Relaxed structures from a DFT study of interstitial Cu at the As core of the 90° Shockley partial in GaAs (F-43m)

They can include metastable forms and reference structures, such as a clean host or a free molecule. Learned potentials proposed many of the starting structures, and made any amorphous part.

The defect in the dipole's cell (As288CuGa288, charge +3), relaxed in r2SCAN:
577
Lattice="19.6274 -19.6999 0.0151 21.968 19.6999 -0.0305 0 0 16.0337" pbc="T T T"
Ga 22.736 -15.988 0.009
As 22.627 -13.536 0.006
Ga 18.021 -12.693 0.008
As 10.981 -10.245 0.02
As 17.976 -10.238 0.007
Ga 20.296 -9.426 0.004
As 20.322 -6.969 0.003
As 27.184 -7.007 -0.003
Ga 22.639 -6.151 -0.001
Ga 29.485 -6.232 0.012
Ga 8.597 -6.129 0.017
Ga 15.702 -6.142 0
As 29.514 -3.784 -0.001
As 36.199 -3.751 0.014
As 8.508 -3.666 0.019
As 15.823 -3.684 -0.002
As 22.753 -3.691 -0.004
Ga 3.814 -2.875 0.012
Ga 18.183 -2.87 0.001
As 18.52 -0.424 0
Ga 1.123 0.423 0.007
As 21.145 2.875 -0.005
As 14.354 3.001 -0.005
Ga 23.479 3.709 -0.008
Ga 16.645 3.755 -0.004
As 30.616 6.07 0.042
As 16.711 6.188 0.005
As 23.585 6.163 -0.002
Ga 19.005 6.997 -0.003
Ga 25.915 6.972 0.003
As 12.134 9.411 -0.013
As 19.022 9.444 0.004
As 25.949 9.433 0
Ga 14.43 10.207 0.025
Ga 28.274 10.25 0.011
Ga 21.32 10.266 -0.005
As 21.28 12.723 -0.009
As 28.249 12.718 -0.005
Ga 16.672 13.491 0.003
Ga 23.585 13.54 -0.011
As 23.475 15.998 -0.022
Ga 18.838 16.805 -0.014
As 3.471 -0.419 0.061
Ga 7.898 0.425 0.071
Ga 30.639 3.573 0.072
As 14.397 12.647 0.064
Ga 31.815 -3.08 0.166
Ga 13.9 0.619 0.243
As 32.286 -0.692 0.588
Ga 11.622 0.617 1.337
As 34.523 -0.573 1.655
Ga 12.174 -6.064 1.948
As 12.233 -3.578 1.863
As 28.719 -0.51 1.946
Ga 24.321 0.426 1.927
Ga 39.301 0.448 1.941
As 10.97 2.935 1.904
Ga 34.344 3.765 1.941
Ga 8.705 7.011 1.949
As 17.011 -16.806 1.986
Ga 19.318 -15.971 2.01
As 19.18 -13.524 2.011
As 26.047 -13.504 1.99
Ga 14.519 -12.708 2.014
Ga 21.485 -12.706 2.009
As 21.44 -10.255 2.006
As 28.306 -10.261 1.99
As 14.478 -10.239 2.011
Ga 30.615 -9.512 2.001
Ga 9.812 -9.397 2.03
Ga 16.815 -9.42 2.014
Ga 23.741 -9.434 2.006
As 30.597 -7.087 2.005
As 16.843 -6.956 2.019
As 23.759 -6.985 2.004
As 9.827 -6.906 2.017
Ga 26.062 -6.187 1.999
Ga 19.18 -6.149 2.01
As 5.024 -3.679 2.025
As 19.3 -3.689 2.015
As 26.14 -3.733 1.995
Ga 28.441 -2.966 2.008
Ga 35.047 -3.01 2.037
Ga 21.637 -2.858 1.999
Ga 14.669 -2.825 1.982
As 21.963 -0.409 1.979
Ga 17.482 0.431 2.018
As 4.244 2.874 1.999
As 17.716 2.88 2.002
As 24.644 2.871 1.984
Ga 20.025 3.708 1.999
Ga 27.022 3.662 1.996
Ga 6.495 3.762 1.963
Ga 13.216 3.824 1.977
As 27.093 6.131 2
As 13.272 6.239 2.004
As 20.129 6.161 2.001
As 34.117 6.179 2.003
Ga 29.439 6.929 2.04
Ga 15.578 6.987 2.01
Ga 22.438 6.99 2.001
As 15.581 9.422 2.024
As 22.472 9.447 2.001
As 29.465 9.417 2.014
Ga 17.869 10.247 2.007
Ga 24.787 10.267 2.001
As 17.828 12.699 2.006
As 24.761 12.729 1.996
Ga 20.117 13.524 1.997
Ga 27.079 13.557 2.001
As 20.005 15.983 1.983
Ga 22.29 16.812 1.98
As 21.983 19.274 1.976
Ga 32.88 -6.305 2.108
Ga 7.343 -2.811 2.061
As 15.177 -0.405 2.064
Ga 4.643 0.43 2.058
As 32.81 -3.869 2.221
As 7.03 -0.355 2.2
As 31.78 2.662 2.168
Ga 30.97 0.307 2.411
Cu 33.987 1.465 2.723
As 11.762 -0.372 3.672
Ga 11.169 -2.771 3.919
As 38.16 -0.422 3.918
Ga 27.622 0.396 3.912
Ga 9.862 3.812 3.936
As 9.849 6.237 3.947
As 20.45 -16.82 4.018
Ga 22.739 -15.984 4.017
As 15.692 -13.529 4.022
As 22.623 -13.539 4.014
Ga 18.02 -12.705 4.017
Ga 24.912 -12.717 4.008
As 10.98 -10.256 4.031
As 17.977 -10.25 4.015
As 24.865 -10.275 4.008
Ga 27.16 -9.482 3.998
Ga 13.306 -9.388 4.011
Ga 20.296 -9.435 4.012
As 27.151 -7.051 4.004
As 20.324 -6.98 4.01
As 13.323 -6.9 3.987
Ga 29.46 -6.346 4.01
Ga 22.637 -6.154 4.007
Ga 15.68 -6.113 4.021
Ga 8.669 -6.021 4.027
As 29.442 -3.932 4
As 22.747 -3.699 4.002
As 36.224 -3.745 4.032
As 15.772 -3.644 4.03
As 8.692 -3.51 4.029
Ga 3.79 -2.887 4.018
Ga 18.154 -2.851 4.014
Ga 25.061 -2.881 3.998
As 3.459 -0.429 4.017
As 25.324 -0.427 3.974
Ga 1.138 0.43 3.994
Ga 20.859 0.428 4.01
As 28.162 2.814 4.021
As 14.295 2.884 3.964
As 21.154 2.876 3.999
As 7.579 2.992 3.988
Ga 16.592 3.697 4.002
Ga 23.491 3.705 3.991
Ga 37.865 3.723 3.974
As 16.685 6.148 4.012
As 23.597 6.165 3.998
Ga 12.141 7.02 4.005
Ga 18.986 6.97 4.005
Ga 25.927 6.983 3.999
Ga 32.921 6.958 4.044
As 12.13 9.445 4.009
As 19.011 9.422 4.006
As 25.969 9.453 4
Ga 14.44 10.197 4.035
Ga 21.31 10.252 4.005
Ga 28.3 10.287 4.01
As 21.272 12.71 4.001
As 28.305 12.774 3.999
Ga 16.682 13.49 4.014
Ga 23.575 13.528 3.997
As 23.458 15.985 3.987
Ga 18.854 16.801 3.985
As 18.502 -0.406 4.06
Ga 14.063 0.422 4.058
Ga 35.879 0.483 4.085
As 35.459 2.951 4.071
Ga 30.598 3.567 4.136
As 30.601 6.064 4.066
As 14.418 12.628 4.071
Ga 31.648 -3.058 4.242
Ga 8.055 0.608 4.262
As 31.141 -0.655 4.759
Ga 10.325 0.611 5.351
As 28.841 -0.635 5.76
As 10.949 2.928 5.915
As 16.991 -16.819 6.036
Ga 19.302 -15.983 6.027
As 19.172 -13.533 6.026
As 26.048 -13.502 6.024
Ga 14.518 -12.692 6.031
Ga 21.479 -12.714 6.021
As 21.434 -10.262 6.019
As 28.31 -10.259 6.003
As 14.488 -10.229 6.01
Ga 30.612 -9.487 6.03
Ga 9.811 -9.397 6.035
Ga 16.82 -9.419 6.017
Ga 23.735 -9.442 6.011
As 30.602 -7.058 6.037
As 16.851 -6.96 6.011
As 23.751 -6.994 6.012
As 9.825 -6.907 6.03
Ga 26.055 -6.208 6.01
Ga 12.171 -6.063 6.01
Ga 19.185 -6.15 6.012
As 26.114 -3.762 6.009
As 5.003 -3.705 6.015
As 19.305 -3.693 6.008
As 12.224 -3.571 6.005
Ga 28.411 -3.038 5.984
Ga 35.081 -2.96 6.034
Ga 21.64 -2.863 6.008
Ga 7.314 -2.835 6.015
As 34.779 -0.489 5.967
As 21.96 -0.415 6.012
Ga 4.489 0.434 6.042
Ga 24.282 0.44 5.993
Ga 39.293 0.43 5.961
As 4.241 2.885 6.009
As 17.7 2.87 6.009
As 24.62 2.882 6.003
Ga 13.239 3.728 5.973
Ga 20.02 3.696 6.002
Ga 26.98 3.694 5.996
Ga 6.505 3.763 6.019
As 13.261 6.17 5.993
As 20.125 6.154 6.007
As 27.077 6.154 6.011
As 34.155 6.181 6.034
Ga 8.711 7.006 5.968
Ga 15.56 6.966 6.016
Ga 22.438 6.979 6.003
Ga 29.421 6.954 6.044
As 15.576 9.406 6.035
As 22.47 9.437 6.006
As 29.458 9.435 6.019
Ga 17.869 10.228 6.01
Ga 24.785 10.253 6.005
As 17.836 12.678 6.008
As 24.753 12.714 6
Ga 20.118 13.526 6.004
Ga 27.07 13.536 5.997
As 20.007 15.988 5.996
Ga 22.294 16.819 5.992
As 22.004 19.283 5.971
Ga 32.897 -6.297 6.089
Ga 14.635 -2.794 6.056
As 6.784 -0.414 6.098
Ga 17.332 0.429 6.064
Ga 34.201 3.733 6.103
As 32.864 -3.861 6.164
As 14.933 -0.342 6.194
As 31.906 2.818 6.169
Ga 32.539 0.438 6.448
As 10.193 -0.399 7.676
Ga 10.825 -2.797 7.92
As 25.486 -0.423 7.929
Ga 27.877 0.414 7.888
Ga 35.932 0.393 7.919
Ga 9.876 3.779 7.932
As 20.45 -16.822 8.031
Ga 22.738 -15.986 8.029
As 15.688 -13.522 8.033
As 22.63 -13.534 8.025
Ga 18.011 -12.701 8.031
Ga 24.911 -12.675 8.017
As 10.977 -10.244 8.044
As 17.972 -10.244 8.026
As 24.88 -10.235 8.016
Ga 13.312 -9.415 8.019
Ga 20.292 -9.429 8.022
Ga 27.184 -9.439 8.007
As 20.321 -6.972 8.021
As 27.198 -6.993 8.015
As 13.352 -6.942 7.994
Ga 22.638 -6.151 8.017
Ga 29.501 -6.209 8.033
Ga 8.595 -6.127 8.034
Ga 15.7 -6.142 8.019
As 29.554 -3.752 8.023
As 36.231 -3.797 8.018
As 8.506 -3.665 8.035
As 15.821 -3.685 8.015
As 22.752 -3.691 8.015
Ga 3.815 -2.877 8.031
Ga 18.181 -2.87 8.018
Ga 25.071 -2.866 8.007
As 18.517 -0.424 8.017
As 38.231 -0.435 7.973
Ga 1.13 0.424 8.039
Ga 20.842 0.431 8.001
As 35.455 2.832 8.035
As 7.63 2.889 8.001
As 21.143 2.877 8.011
As 28.178 2.852 7.982
As 14.355 3 8.011
Ga 23.476 3.712 8.007
Ga 37.764 3.725 8.012
Ga 16.647 3.754 8.011
As 30.599 6.103 8.05
As 9.843 6.207 7.966
As 16.712 6.187 8.02
As 23.583 6.165 8.013
Ga 12.142 6.981 7.995
Ga 19.006 6.997 8.013
Ga 25.913 6.973 8.018
Ga 32.928 6.974 8.035
As 12.135 9.408 8.004
As 19.022 9.444 8.018
As 25.948 9.434 8.015
Ga 14.431 10.201 8.041
Ga 28.274 10.25 8.025
Ga 21.322 10.264 8.011
As 21.281 12.721 8.009
As 28.248 12.718 8.01
Ga 16.687 13.46 8.012
Ga 23.586 13.538 8.006
As 23.476 15.996 7.998
Ga 18.851 16.798 8.004
As 3.475 -0.42 8.082
Ga 7.898 0.424 8.086
Ga 30.572 3.62 8.115
As 14.404 12.64 8.081
Ga 31.863 -3.027 8.222
Ga 13.9 0.619 8.259
As 32.421 -0.635 8.727
Ga 11.623 0.617 9.352
As 34.707 -0.62 9.771
As 12.232 -3.576 9.88
As 28.768 -0.481 9.949
Ga 24.316 0.428 9.944
As 10.97 2.934 9.92
As 16.995 -16.813 10.025
Ga 19.299 -15.976 10.031
As 19.178 -13.527 10.029
As 26.048 -13.504 10.007
Ga 14.472 -12.736 10.036
Ga 21.482 -12.706 10.025
As 14.467 -10.257 10.028
As 21.441 -10.255 10.023
As 28.307 -10.26 10.006
Ga 30.616 -9.513 10.017
Ga 16.803 -9.43 10.032
Ga 23.743 -9.431 10.022
As 30.603 -7.088 10.021
As 16.838 -6.963 10.035
As 23.765 -6.98 10.02
As 9.825 -6.901 10.035
Ga 19.175 -6.152 10.027
Ga 26.069 -6.177 10.014
Ga 12.173 -6.062 9.965
As 5.023 -3.681 10.044
As 19.297 -3.691 10.032
As 26.155 -3.721 10.009
Ga 35.098 -3.039 10.033
Ga 21.633 -2.858 10.015
Ga 28.458 -2.94 10.021
Ga 14.668 -2.824 9.999
As 21.96 -0.409 9.996
Ga 17.481 0.433 10.037
Ga 39.287 0.436 9.992
As 4.247 2.873 10.017
As 17.718 2.881 10.019
As 24.633 2.873 10.002
Ga 34.151 3.582 10.03
Ga 20.027 3.71 10.018
Ga 27.004 3.668 10.014
Ga 6.498 3.762 9.979
Ga 13.217 3.823 9.994
As 27.086 6.136 10.018
As 34.102 6.08 10.016
As 13.272 6.237 10.02
As 20.128 6.164 10.02
Ga 8.706 7.012 9.966
Ga 15.58 6.983 10.026
Ga 22.439 6.99 10.019
As 15.583 9.417 10.039
As 22.472 9.447 10.02
As 29.461 9.428 10.032
Ga 17.872 10.241 10.026
Ga 24.787 10.266 10.019
As 17.832 12.689 10.028
As 24.76 12.728 10.015
Ga 20.117 13.523 10.016
Ga 27.079 13.554 10.019
As 20.006 15.979 10.007
Ga 22.289 16.813 10
As 21.977 19.272 10
Ga 9.811 -9.39 10.05
Ga 32.887 -6.313 10.125
Ga 7.342 -2.812 10.079
As 15.176 -0.405 10.082
Ga 4.643 0.429 10.079
Ga 29.43 6.943 10.058
As 32.849 -3.882 10.242
As 7.03 -0.356 10.217
As 31.708 2.766 10.151
Ga 31.01 0.394 10.439
As 11.761 -0.372 11.69
Ga 11.168 -2.77 11.936
As 38.078 -0.427 11.93
Ga 27.634 0.397 11.912
Ga 35.695 0.423 11.889
As 20.452 -16.822 12.03
Ga 22.739 -15.984 12.032
As 15.684 -13.535 12.03
As 22.622 -13.539 12.029
Ga 18.007 -12.709 12.03
Ga 24.912 -12.717 12.024
As 10.98 -10.259 12.044
As 17.974 -10.254 12.029
As 24.865 -10.275 12.024
Ga 27.159 -9.482 12.014
Ga 13.303 -9.387 12.022
Ga 20.293 -9.436 12.027
As 27.151 -7.051 12.018
As 20.324 -6.98 12.025
As 13.322 -6.899 12.002
Ga 29.46 -6.347 12.022
Ga 22.636 -6.154 12.021
Ga 15.679 -6.113 12.036
Ga 8.668 -6.019 12.045
As 29.447 -3.933 12.006
As 22.748 -3.698 12.016
As 15.771 -3.644 12.046
As 8.691 -3.509 12.047
Ga 3.787 -2.888 12.037
Ga 18.153 -2.851 12.031
Ga 25.061 -2.879 12.008
As 3.455 -0.43 12.037
As 25.333 -0.425 11.984
Ga 1.13 0.425 12.018
Ga 20.859 0.429 12.028
As 28.148 2.82 12.038
As 14.295 2.884 11.981
As 21.155 2.877 12.019
As 35.429 2.865 12.005
As 7.581 2.99 12.004
Ga 16.593 3.698 12.02
Ga 23.492 3.706 12.014
Ga 37.766 3.711 11.987
Ga 9.863 3.81 11.952
As 16.686 6.148 12.03
As 9.849 6.235 11.964
As 23.596 6.166 12.018
Ga 12.141 7.017 12.021
Ga 18.985 6.972 12.025
Ga 25.927 6.982 12.021
Ga 32.936 6.952 12.022
As 12.13 9.44 12.024
As 19.01 9.425 12.03
As 25.969 9.452 12.02
Ga 21.31 10.253 12.024
Ga 28.3 10.286 12.031
As 21.27 12.71 12.022
As 28.305 12.773 12.019
Ga 16.685 13.483 12.038
Ga 23.573 13.529 12.016
As 23.455 15.985 12.008
Ga 18.847 16.819 12
As 36.231 -3.765 12.057
As 18.502 -0.405 12.078
Ga 14.063 0.423 12.076
Ga 30.561 3.614 12.136
As 30.597 6.096 12.087
Ga 14.441 10.187 12.05
As 14.423 12.614 12.086
Ga 31.656 -3.064 12.237
Ga 8.055 0.606 12.278
As 31.13 -0.658 12.733
Ga 10.327 0.611 13.372
As 28.842 -0.639 13.764
As 34.762 -0.473 13.924
Ga 39.241 0.422 13.95
As 10.949 2.929 13.933
As 16.986 -16.819 14.015
Ga 19.294 -15.985 14.03
As 19.17 -13.534 14.036
As 26.047 -13.504 14.04
Ga 14.517 -12.689 14.03
Ga 21.476 -12.716 14.035
As 21.433 -10.263 14.033
As 28.308 -10.263 14.019
As 14.488 -10.226 14.022
Ga 30.609 -9.491 14.044
Ga 9.813 -9.397 14.045
Ga 16.821 -9.418 14.03
Ga 23.733 -9.443 14.026
As 30.597 -7.064 14.05
As 16.852 -6.959 14.026
As 23.748 -6.996 14.027
As 9.826 -6.908 14.046
Ga 26.052 -6.211 14.023
Ga 12.171 -6.063 14.026
Ga 19.186 -6.149 14.028
As 26.109 -3.764 14.019
As 5.003 -3.705 14.033
As 19.306 -3.693 14.024
As 12.225 -3.571 14.022
Ga 28.406 -3.043 13.986
Ga 21.642 -2.863 14.022
Ga 35.063 -2.938 14.037
Ga 7.314 -2.835 14.032
As 21.966 -0.415 14.027
Ga 24.289 0.439 14.006
As 4.241 2.884 14.023
As 17.7 2.87 14.028
As 24.627 2.88 14.026
Ga 13.239 3.729 13.991
Ga 20.02 3.696 14.021
Ga 26.991 3.691 14.023
Ga 34.237 3.71 14.026
Ga 6.506 3.762 14.035
As 13.261 6.171 14.011
As 20.125 6.154 14.027
As 27.081 6.151 14.034
As 34.162 6.165 14.02
Ga 8.71 7.004 13.984
Ga 15.56 6.966 14.035
Ga 22.438 6.979 14.022
As 22.47 9.437 14.025
As 29.46 9.433 14.045
Ga 17.865 10.235 14.035
Ga 24.785 10.253 14.024
As 17.829 12.686 14.04
As 24.753 12.714 14.018
Ga 20.112 13.532 14.023
Ga 27.07 13.536 14.016
As 19.997 15.993 14.013
Ga 22.284 16.823 14.01
As 21.972 19.284 13.985
Ga 32.894 -6.309 14.095
Ga 14.636 -2.794 14.073
As 6.786 -0.415 14.116
Ga 4.49 0.434 14.057
Ga 17.332 0.43 14.082
As 31.926 2.813 14.137
Ga 29.425 6.951 14.072
As 15.575 9.406 14.055
As 32.859 -3.879 14.162
As 14.933 -0.342 14.211
Ga 32.518 0.425 14.398
As 10.192 -0.4 15.695
Ga 10.826 -2.798 15.937
As 25.489 -0.426 15.944
Ga 27.883 0.406 15.899
Ga 35.893 0.392 15.891
As 20.447 -16.823 16.036
As 15.698 -13.51 16.036
Ga 24.908 -12.68 16.033
As 24.874 -10.241 16.032
Ga 13.316 -9.414 16.029
Ga 27.177 -9.449 16.022
As 13.353 -6.942 16.01
Ga 25.073 -2.869 16.02
As 38.199 -0.43 15.989
Ga 20.846 0.429 16.016
As 28.214 2.841 16.007
As 7.63 2.889 16.018
As 35.502 2.858 15.986
Ga 37.808 3.742 15.99
Ga 9.876 3.78 15.95
As 9.843 6.208 15.983
Ga 12.142 6.983 16.013
Ga 32.929 6.973 16.006
